YTi2Ru3 (P4/mmm)

The starting structure is a guess, made by putting other elements into a known structure and scaling its cell.

Structure relaxed by r2SCAN in the program VASP. Relaxed separately: PBEsol (Quantum ESPRESSO) and the machine-learned potential MACE-MPA-0.

Computing times, on virtual CPUs of a shared Intel Xeon server
Method | k-points | One run
r2SCAN (VASP) | 12×12×4 | not given
r2SCAN (GPAW) | 12×12×4 | 1.9 min on 8 CPUs
PBEsol (Quantum ESPRESSO) | 12×12×4 | not given
MS-PBEl (VASP) | 12×12×4 | not given
MACE-MPA-0 | n/a | under 1 s on 1 CPU
PBEsol+DMFT (w2dynamics) | 12×12×4 | not given
One run is the wall time to compute the 6-atom cell from scratch, at fixed geometry with those k-points, plus any analysis of its bands, orbitals and charges, which differs between methods. DMFT's k-points and times are for primitive cells, which can have fewer atoms, and one run covers its bands and all the iterations of its loop.

The density of states is a broadened average over interpolated bands, and can be 20% or more from the value at the Fermi level itself.

data_YTi2Ru3
_symmetry_space_group_name_H-M 'P4/mmm'
_symmetry_Int_Tables_number 123
_cell_length_a 3.143
_cell_length_b 3.143
_cell_length_c 9.754
_cell_angle_alpha 90
_cell_angle_beta 90
_cell_angle_gamma 90
loop_
_atom_site_label
_atom_site_fract_x
_atom_site_fract_y
_atom_site_fract_z
Ti1 0 0 0.3417
Y1 0 0 0
Ru1 0.5 0.5 0.5
Ru2 0.5 0.5 0.196

Property | Method and value
Formation energy (eV/atom) | r2SCAN gives −0.632, PBEsol gives −0.542, MACE-MPA-0 gives −0.561
Volume per atom (Å³) | r2SCAN gives 16.06, PBEsol gives 15.64, MACE-MPA-0 gives 16.34
Bulk modulus (GPa) | PBEsol gives 185, MACE-MPA-0 gives 164
Density of states at E_F (states/eV per atom) | r2SCAN gives 0.35, PBEsol gives 0.38
Shear modulus (GPa) | PBEsol gives 78, MACE-MPA-0 gives 67
Debye temperature from elasticity (K) | PBEsol gives 400, MACE-MPA-0 gives 375
Highest phonon at Γ (cm⁻¹) | PBEsol gives 350, MACE-MPA-0 gives 291

It has no band gap in r2SCAN. Dynamical mean-field theory (PBEsol+DMFT in w2dynamics; U = 4.7 eV and J = 0.62 eV on Ru d; U = 3.7 eV and J = 0.57 eV on Ti d) describes the paramagnet at 600 K. Such results depend on U and J. The paramagnet is a Fermi liquid. It has a mass enhancement of 1.1 and no large unscreened d moment.

At 0 K, PBEsol finds no imaginary vibration at the zone centre.